Relaxed structures: I41/amd TiO2(112) on P41212 MgAs4(100)

3 cells of TiO2(112) on 1 of MgAs4(100), with [11-1] along [010]; the film is strained by −1.1% and −1.3% in the plane and +1.6% along its normal. The learned potential PET-MAD placed the film on the substrate, for up to three pairs of terminations. DFT then relaxed up to 6 Å on each side of the interface, with the rest of the substrate held and the rest of the film rigid, and the same atoms of each slab alone.

The interface (72 As, 18 Mg, 96 O and 48 Ti atoms), relaxed in r2SCAN+rVV10:
234
Lattice="5.4005 0 0 0 15.8457 0 0 0 57.6" pbc="T T F"
As 3.163 13.802 6.816
Mg 1.707 11.593 7.02
As 2.862 9.39 7.536
As 4.816 12.487 8.019
As 0.354 0.22 8.059
As 2.418 14.98 8.822
Mg 1.173 8.073 9.08
As 5.264 2.165 9.187
As 3.48 10.894 9.361
As 4.889 5.956 9.5
As 0.485 13.808 9.8
As 1.848 3.292 10.043
As 0.074 10.016 10.437
As 3.167 7.163 10.709
Mg 4.325 0.043 10.792
As 0.377 4.742 11.404
Mg 1.678 11.896 11.428
As 2.805 1.98 11.845
As 4.465 8.673 12.154
As 3.265 13.885 12.298
As 2.162 5.942 12.541
As 0.946 0.746 12.778
As 2.577 9.904 12.956
As 5.04 12.63 13.363
Mg 3.766 3.961 13.484
Mg 1.066 7.923 14.052
As 2.34 15.1 14.172
As 5.277 1.98 14.58
As 3.646 11.138 14.757
As 4.862 5.942 14.994
As 0.538 13.865 15.242
As 1.754 3.215 15.478
As 0.124 9.903 15.656
As 3.061 7.177 16.064
Mg 4.334 0 16.184
Mg 1.634 11.884 16.752
As 0.361 4.708 16.872
As 2.824 1.981 17.28
As 4.455 8.669 17.457
As 3.238 13.865 17.694
As 2.162 5.942 17.942
As 0.946 0.746 18.179
As 2.577 9.904 18.356
As 5.04 12.63 18.764
Mg 3.766 3.961 18.884
Mg 1.066 7.923 19.452
As 2.34 15.1 19.572
As 5.277 1.98 19.98
As 3.646 11.138 20.158
As 4.862 5.942 20.395
As 0.538 13.865 20.642
As 1.754 3.215 20.879
As 0.124 9.903 21.056
As 3.061 7.177 21.464
Mg 4.334 0 21.584
Mg 1.634 11.884 22.152
As 0.361 4.708 22.273
As 2.824 1.981 22.68
As 4.455 8.669 22.858
As 3.238 13.865 23.095
As 2.162 5.942 23.342
As 0.946 0.746 23.579
As 2.577 9.904 23.757
As 5.04 12.63 24.165
Mg 3.766 3.961 24.285
Mg 1.066 7.923 24.853
As 2.34 15.1 24.973
As 5.277 1.98 25.381
As 3.646 11.138 25.558
As 4.808 5.949 25.922
As 0.542 13.885 26.033
As 1.711 3.249 26.329
As 0.002 9.811 26.485
Mg 4.345 0.07 26.917
As 2.965 7.149 27.023
Mg 1.656 11.772 27.322
As 0.317 4.704 27.8
As 2.857 2.026 28.099
As 3.358 13.782 28.197
As 4.303 8.714 28.416
As 0.887 0.883 28.948
As 2.012 6.015 28.953
As 2.229 9.851 29.09
As 4.826 12.215 29.389
Mg 3.571 3.977 29.917
As 2.312 14.934 30.009
As 5.282 2.16 30.765
As 3.04 11.31 30.845
As 1.122 12.963 31.055
Mg 4.803 15.581 31.192
O 3.718 4.109 31.984
O 1.02 9.687 32.291
O 0.977 4.981 32.399
O 3.696 8.533 32.419
O 3.826 14.349 32.382
O 0.911 15.427 32.601
Ti 5.348 3.663 33.095
Ti 2.565 4.727 33.309
Ti 5.258 8.689 33.343
Ti 2.573 9.746 33.271
Ti 2.516 15.225 33.499
Ti 5.284 14.05 33.574
O 1.684 3.365 34.118
O 4.331 4.541 34.38
O 4.425 9.906 34.352
O 1.703 13.962 34.446
O 1.691 8.721 34.464
O 2.456 0.888 34.563
O 5.098 1.988 34.567
O 2.454 6.145 34.562
O 5.163 7.164 34.552
O 2.423 11.334 34.572
O 5.138 12.474 34.579
O 4.314 15.095 34.645
Ti 1.296 2.111 35.588
Ti 4.095 5.966 35.639
Ti 4.035 11.239 35.63
Ti 4.101 0.821 35.721
Ti 1.384 7.324 35.691
Ti 1.394 12.513 35.719
O 0.427 0.758 36.623
O 3.066 2.071 36.635
O 0.392 6.007 36.647
O 3.105 7.298 36.647
O 0.398 11.257 36.64
O 3.112 12.594 36.627
O 1.047 3.41 36.962
O 3.734 9.966 37.028
O 1.038 13.897 37.043
O 3.743 4.687 37.051
O 1.036 8.623 37.065
O 3.727 15.321 37.131
Ti 2.753 3.331 38.025
Ti 0.051 4.705 38.028
Ti 2.753 8.613 38.025
Ti 0.051 9.987 38.028
Ti 2.753 13.895 38.025
Ti 0.051 15.269 38.028
O 4.462 3.375 39.018
O 1.756 4.65 39.028
O 4.462 8.657 39.018
O 1.756 9.931 39.028
O 4.462 13.939 39.018
O 1.756 15.213 39.028
O 5.15 0.749 39.394
O 2.443 2.021 39.405
O 5.15 6.03 39.394
O 2.443 7.303 39.405
O 5.15 11.312 39.394
O 2.443 12.585 39.405
Ti 1.455 0.69 40.394
Ti 4.154 2.064 40.397
Ti 1.455 5.972 40.394
Ti 4.154 7.346 40.397
Ti 1.455 11.254 40.394
Ti 4.154 12.628 40.397
O 3.164 0.734 41.387
O 0.458 2.009 41.397
O 3.164 6.016 41.387
O 0.458 7.291 41.397
O 3.164 11.298 41.387
O 0.458 12.572 41.397
O 3.852 3.389 41.763
O 1.145 4.662 41.774
O 3.852 8.671 41.763
O 1.145 9.944 41.774
O 3.852 13.953 41.763
O 1.145 15.226 41.774
Ti 0.157 3.331 42.763
Ti 2.855 4.705 42.766
Ti 0.157 8.613 42.763
Ti 2.855 9.987 42.766
Ti 0.157 13.895 42.763
Ti 2.855 15.269 42.766
O 1.866 3.375 43.756
O 4.56 4.65 43.766
O 1.866 8.657 43.756
O 4.56 9.931 43.766
O 1.866 13.939 43.756
O 4.56 15.213 43.766
O 2.554 0.749 44.132
O 5.247 2.021 44.143
O 2.554 6.03 44.132
O 5.247 7.303 44.143
O 2.554 11.312 44.132
O 5.247 12.585 44.143
Ti 4.259 0.69 45.132
Ti 1.557 2.064 45.135
Ti 4.259 5.972 45.132
Ti 1.557 7.346 45.135
Ti 4.259 11.254 45.132
Ti 1.557 12.628 45.135
O 0.556 0.712 46.115
O 3.252 2.042 46.119
O 0.556 5.994 46.115
O 3.252 7.324 46.119
O 0.556 11.276 46.115
O 3.252 12.606 46.119
O 1.199 3.367 46.491
O 3.899 4.675 46.494
O 1.199 8.649 46.491
O 3.899 9.957 46.494
O 1.199 13.931 46.491
O 3.899 15.239 46.494
Ti 2.923 3.409 47.481
Ti 0.222 4.628 47.481
Ti 2.923 8.691 47.481
Ti 0.222 9.909 47.481
Ti 2.923 13.973 47.481
Ti 0.222 15.191 47.481
O 4.573 3.378 48.527
O 1.871 4.66 48.527
O 4.573 8.659 48.527
O 1.871 9.941 48.527
O 4.573 13.941 48.527
O 1.871 15.223 48.527
O 5.2 0.681 48.777
O 2.5 2.076 48.778
O 5.2 5.963 48.777
O 2.5 7.358 48.778
O 5.2 11.245 48.777
O 2.5 12.64 48.778
Ti 1.66 0.902 49.798
Ti 4.36 1.855 49.798
Ti 1.66 6.184 49.798
Ti 4.36 7.137 49.798
Ti 1.66 11.465 49.798
Ti 4.36 12.419 49.798
O 3.167 0.787 50.79
O 0.469 1.973 50.787
O 3.167 6.069 50.79
O 0.469 7.255 50.787
O 3.167 11.351 50.79
O 0.469 12.537 50.787

The strained slab of I41/amd TiO2(112) alone (96 O and 48 Ti atoms), relaxed in r2SCAN+rVV10:
144
Lattice="5.4005 0 0 0 15.8457 0 0 0 32" pbc="T T F"
O 3.804 3.437 6.788
O 1.102 4.605 6.791
O 3.803 8.72 6.788
O 1.101 9.887 6.791
O 3.803 14.002 6.788
O 1.101 15.169 6.791
Ti 5.314 3.532 7.771
Ti 2.613 4.505 7.772
Ti 5.313 8.814 7.771
Ti 2.613 9.787 7.772
Ti 5.313 14.096 7.771
Ti 2.612 15.069 7.772
O 1.786 3.333 8.808
O 4.486 4.698 8.813
O 1.787 8.615 8.808
O 4.486 9.979 8.814
O 1.787 13.897 8.808
O 4.486 15.261 8.814
O 2.413 0.746 9.039
O 5.112 2.008 9.039
O 2.413 6.027 9.039
O 5.112 7.29 9.038
O 2.413 11.31 9.039
O 5.112 12.571 9.038
Ti 4.048 0.754 10.094
Ti 1.346 2.001 10.096
Ti 4.047 6.036 10.095
Ti 1.346 7.283 10.096
Ti 4.048 11.318 10.095
Ti 1.346 12.565 10.096
O 0.38 0.726 11.085
O 3.079 2.027 11.088
O 0.379 6.007 11.085
O 3.079 7.309 11.087
O 0.379 11.289 11.085
O 3.079 12.591 11.087
O 1.025 3.356 11.457
O 3.722 4.685 11.462
O 1.025 8.638 11.457
O 3.722 9.967 11.462
O 1.025 13.919 11.457
O 3.722 15.249 11.463
Ti 2.728 3.331 12.446
Ti 0.026 4.705 12.449
Ti 2.728 8.613 12.446
Ti 0.026 9.987 12.449
Ti 2.728 13.895 12.446
Ti 0.026 15.269 12.449
O 4.437 3.375 13.439
O 1.731 4.65 13.449
O 4.437 8.657 13.439
O 1.731 9.932 13.449
O 4.437 13.939 13.439
O 1.731 15.213 13.449
O 5.125 0.749 13.815
O 2.418 2.021 13.826
O 5.125 6.031 13.815
O 2.418 7.303 13.826
O 5.125 11.312 13.815
O 2.418 12.585 13.826
Ti 1.43 0.69 14.815
Ti 4.128 2.064 14.818
Ti 1.43 5.972 14.815
Ti 4.128 7.346 14.818
Ti 1.43 11.254 14.815
Ti 4.128 12.628 14.818
O 3.139 0.734 15.808
O 0.433 2.009 15.818
O 3.139 6.016 15.808
O 0.433 7.291 15.818
O 3.139 11.298 15.808
O 0.433 12.573 15.818
O 3.827 3.39 16.184
O 1.12 4.662 16.195
O 3.827 8.672 16.184
O 1.12 9.944 16.195
O 3.827 13.953 16.184
O 1.12 15.226 16.195
Ti 0.132 3.331 17.184
Ti 2.83 4.705 17.186
Ti 0.132 8.613 17.184
Ti 2.83 9.987 17.186
Ti 0.132 13.895 17.184
Ti 2.83 15.269 17.186
O 1.841 3.375 18.177
O 4.535 4.65 18.187
O 1.841 8.657 18.177
O 4.535 9.932 18.187
O 1.841 13.939 18.177
O 4.535 15.213 18.187
O 2.529 0.749 18.552
O 5.222 2.021 18.564
O 2.529 6.031 18.552
O 5.222 7.303 18.564
O 2.529 11.312 18.552
O 5.222 12.585 18.564
Ti 4.234 0.69 19.553
Ti 1.532 2.064 19.555
Ti 4.234 5.972 19.553
Ti 1.532 7.346 19.555
Ti 4.234 11.254 19.553
Ti 1.532 12.628 19.555
O 0.531 0.712 20.536
O 3.227 2.042 20.54
O 0.531 5.994 20.536
O 3.227 7.324 20.54
O 0.531 11.276 20.536
O 3.227 12.606 20.54
O 1.174 3.367 20.912
O 3.874 4.675 20.915
O 1.174 8.649 20.912
O 3.874 9.957 20.915
O 1.174 13.931 20.912
O 3.874 15.239 20.915
Ti 2.898 3.409 21.902
Ti 0.197 4.628 21.902
Ti 2.898 8.691 21.902
Ti 0.197 9.909 21.902
Ti 2.898 13.973 21.902
Ti 0.197 15.191 21.902
O 4.548 3.378 22.948
O 1.846 4.66 22.948
O 4.548 8.66 22.948
O 1.846 9.942 22.948
O 4.548 13.942 22.948
O 1.846 15.223 22.948
O 5.175 0.681 23.198
O 2.475 2.076 23.198
O 5.175 5.963 23.198
O 2.475 7.358 23.198
O 5.175 11.245 23.198
O 2.475 12.64 23.198
Ti 1.635 0.902 24.219
Ti 4.335 1.855 24.219
Ti 1.635 6.184 24.219
Ti 4.335 7.137 24.219
Ti 1.635 11.466 24.219
Ti 4.335 12.419 24.219
O 3.142 0.787 25.211
O 0.444 1.973 25.208
O 3.142 6.069 25.211
O 0.444 7.255 25.208
O 3.142 11.351 25.211
O 0.444 12.537 25.208

The interface (72 As, 18 Mg, 96 O and 48 Ti atoms), relaxed in r2SCAN+rVV10:
234
Lattice="5.4005 0 0 0 15.8457 0 0 0 60.48" pbc="T T F"
As 2.732 2.511 7.348
Mg 4.222 0.405 7.427
As 3.221 13.855 7.837
As 1.204 1.001 8.386
As 4.999 12.583 8.916
Mg 3.665 3.809 9.451
As 2.402 15.122 9.74
As 5.34 1.953 10.226
As 3.64 11.221 10.402
As 4.871 5.984 10.518
As 0.599 13.863 10.74
As 1.708 3.222 11.186
As 0.035 9.971 11.183
As 3.026 7.196 11.563
Mg 4.367 15.784 11.715
Mg 1.687 11.908 12.263
As 0.295 4.761 12.444
As 2.847 1.95 12.883
As 4.453 8.678 12.97
As 3.256 13.863 13.245
As 2.162 5.942 13.477
As 0.946 0.746 13.714
As 2.577 9.904 13.892
As 5.04 12.63 14.299
Mg 3.766 3.961 14.419
Mg 1.066 7.923 14.987
As 2.34 15.1 15.108
As 5.277 1.98 15.515
As 3.646 11.138 15.693
As 4.862 5.942 15.93
As 0.538 13.865 16.177
As 1.754 3.215 16.414
As 0.124 9.903 16.592
As 3.061 7.177 16.999
Mg 4.334 0 17.12
Mg 1.634 11.884 17.688
As 0.361 4.708 17.808
As 2.824 1.981 18.216
As 4.455 8.669 18.393
As 3.238 13.865 18.63
As 2.162 5.942 18.878
As 0.946 0.746 19.114
As 2.577 9.904 19.292
As 5.04 12.63 19.7
Mg 3.766 3.961 19.82
Mg 1.066 7.923 20.388
As 2.34 15.1 20.508
As 5.277 1.98 20.916
As 3.646 11.138 21.094
As 4.862 5.942 21.33
As 0.538 13.865 21.578
As 1.754 3.215 21.815
As 0.124 9.903 21.992
As 3.061 7.177 22.4
Mg 4.334 0 22.52
Mg 1.634 11.884 23.088
As 0.361 4.708 23.208
As 2.824 1.981 23.616
As 4.455 8.669 23.794
As 3.238 13.865 24.031
As 2.162 5.942 24.278
As 0.946 0.746 24.515
As 2.577 9.904 24.693
As 5.04 12.63 25.1
Mg 3.766 3.961 25.221
Mg 1.066 7.923 25.788
As 2.34 15.1 25.909
As 5.277 1.98 26.316
As 3.646 11.138 26.494
As 4.84 5.92 26.781
As 0.569 13.853 26.97
As 1.721 3.28 27.227
As 0.124 9.908 27.364
As 2.978 7.099 27.832
Mg 4.357 15.809 27.895
Mg 1.686 11.91 28.472
As 0.315 4.684 28.698
As 2.799 2.132 29.125
As 4.402 8.635 29.087
As 3.35 13.847 29.401
As 1.212 0.548 29.592
As 2.167 5.881 29.783
As 2.619 9.932 30.009
As 5.185 12.617 30.468
Mg 0.938 8.065 30.955
As 2.469 15.133 31.279
As 3.829 11 31.791
As 0.639 13.889 32.319
As 5.139 9.357 33.001
Mg 1.475 11.386 33.104
O 0.287 6.627 34.637
O 2.837 11.104 34.614
O 2.955 0.287 34.67
O 0.267 1.43 34.669
O 2.965 5.531 34.681
O 0.288 12.049 34.737
Ti 4.469 10.849 35.542
Ti 4.48 0.348 35.637
Ti 1.779 1.368 35.659
Ti 4.479 5.616 35.661
Ti 1.782 6.62 35.654
Ti 1.767 12.002 35.892
O 0.95 0.241 36.739
O 3.661 1.494 36.719
O 0.955 5.508 36.749
O 3.652 6.784 36.707
O 0.849 10.804 36.782
O 3.608 12 36.757
O 1.63 2.911 36.896
O 4.328 4.092 36.904
O 1.6 8.186 36.885
O 4.29 9.371 36.858
O 1.653 13.555 36.92
O 4.346 14.65 36.894
Ti 3.252 2.863 37.977
Ti 0.556 4.13 37.996
Ti 3.224 8.149 37.957
Ti 0.523 9.394 38
Ti 3.313 13.428 37.986
Ti 0.565 14.744 38.014
O 4.986 2.84 38.969
O 2.282 4.147 38.976
O 4.954 8.127 38.959
O 2.262 9.441 38.952
O 5.007 13.408 38.966
O 2.294 14.719 38.986
O 0.218 0.196 39.365
O 2.92 1.532 39.36
O 0.22 5.473 39.364
O 2.912 6.813 39.355
O 0.208 10.738 39.381
O 2.921 12.107 39.373
Ti 1.929 0.175 40.345
Ti 4.628 1.549 40.348
Ti 1.929 5.457 40.345
Ti 4.628 6.831 40.348
Ti 1.929 10.739 40.345
Ti 4.628 12.113 40.348
O 3.638 0.219 41.338
O 0.932 1.494 41.348
O 3.638 5.501 41.338
O 0.932 6.776 41.348
O 3.638 10.783 41.338
O 0.932 12.058 41.348
O 4.326 2.875 41.714
O 1.619 4.147 41.725
O 4.326 8.156 41.714
O 1.619 9.429 41.725
O 4.326 13.438 41.714
O 1.619 14.711 41.725
Ti 0.631 2.816 42.714
Ti 3.329 4.19 42.717
Ti 0.631 8.098 42.714
Ti 3.329 9.472 42.717
Ti 0.631 13.38 42.714
Ti 3.329 14.754 42.717
O 2.34 2.86 43.707
O 5.034 4.135 43.717
O 2.34 8.142 43.707
O 5.034 9.416 43.717
O 2.34 13.424 43.707
O 5.034 14.698 43.717
O 3.028 0.234 44.083
O 0.321 1.506 44.094
O 3.028 5.516 44.083
O 0.321 6.788 44.094
O 3.028 10.797 44.083
O 0.321 12.07 44.094
Ti 4.733 0.175 45.083
Ti 2.031 1.549 45.086
Ti 4.733 5.457 45.083
Ti 2.031 6.831 45.086
Ti 4.733 10.739 45.083
Ti 2.031 12.113 45.086
O 1.041 0.219 46.076
O 3.736 1.494 46.086
O 1.041 5.501 46.076
O 3.736 6.776 46.086
O 1.041 10.783 46.076
O 3.736 12.058 46.086
O 1.73 2.875 46.452
O 4.423 4.147 46.463
O 1.73 8.156 46.452
O 4.423 9.429 46.463
O 1.73 13.438 46.452
O 4.423 14.711 46.463
Ti 3.435 2.816 47.452
Ti 0.733 4.19 47.455
Ti 3.435 8.098 47.452
Ti 0.733 9.472 47.455
Ti 3.435 13.38 47.452
Ti 0.733 14.754 47.455
O 5.132 2.838 48.435
O 2.428 4.168 48.439
O 5.132 8.12 48.435
O 2.428 9.45 48.439
O 5.132 13.402 48.435
O 2.428 14.732 48.439
O 0.375 0.211 48.811
O 3.075 1.519 48.814
O 0.375 5.493 48.811
O 3.075 6.801 48.814
O 0.375 10.775 48.811
O 3.075 12.083 48.814
Ti 2.099 0.253 49.801
Ti 4.798 1.472 49.801
Ti 2.099 5.535 49.801
Ti 4.798 6.753 49.801
Ti 2.099 10.817 49.801
Ti 4.798 12.035 49.801
O 3.749 0.222 50.847
O 1.047 1.504 50.847
O 3.749 5.504 50.847
O 1.047 6.786 50.847
O 3.749 10.786 50.847
O 1.047 12.068 50.847
O 4.375 2.807 51.097
O 1.676 4.202 51.098
O 4.375 8.089 51.097
O 1.676 9.484 51.098
O 4.375 13.371 51.097
O 1.676 14.766 51.098
Ti 0.836 3.028 52.118
Ti 3.536 3.981 52.118
Ti 0.836 8.309 52.118
Ti 3.536 9.263 52.118
Ti 0.836 13.591 52.118
Ti 3.536 14.544 52.118
O 2.343 2.913 53.11
O 5.046 4.099 53.107
O 2.343 8.195 53.11
O 5.046 9.381 53.107
O 2.343 13.477 53.11
O 5.046 14.663 53.107
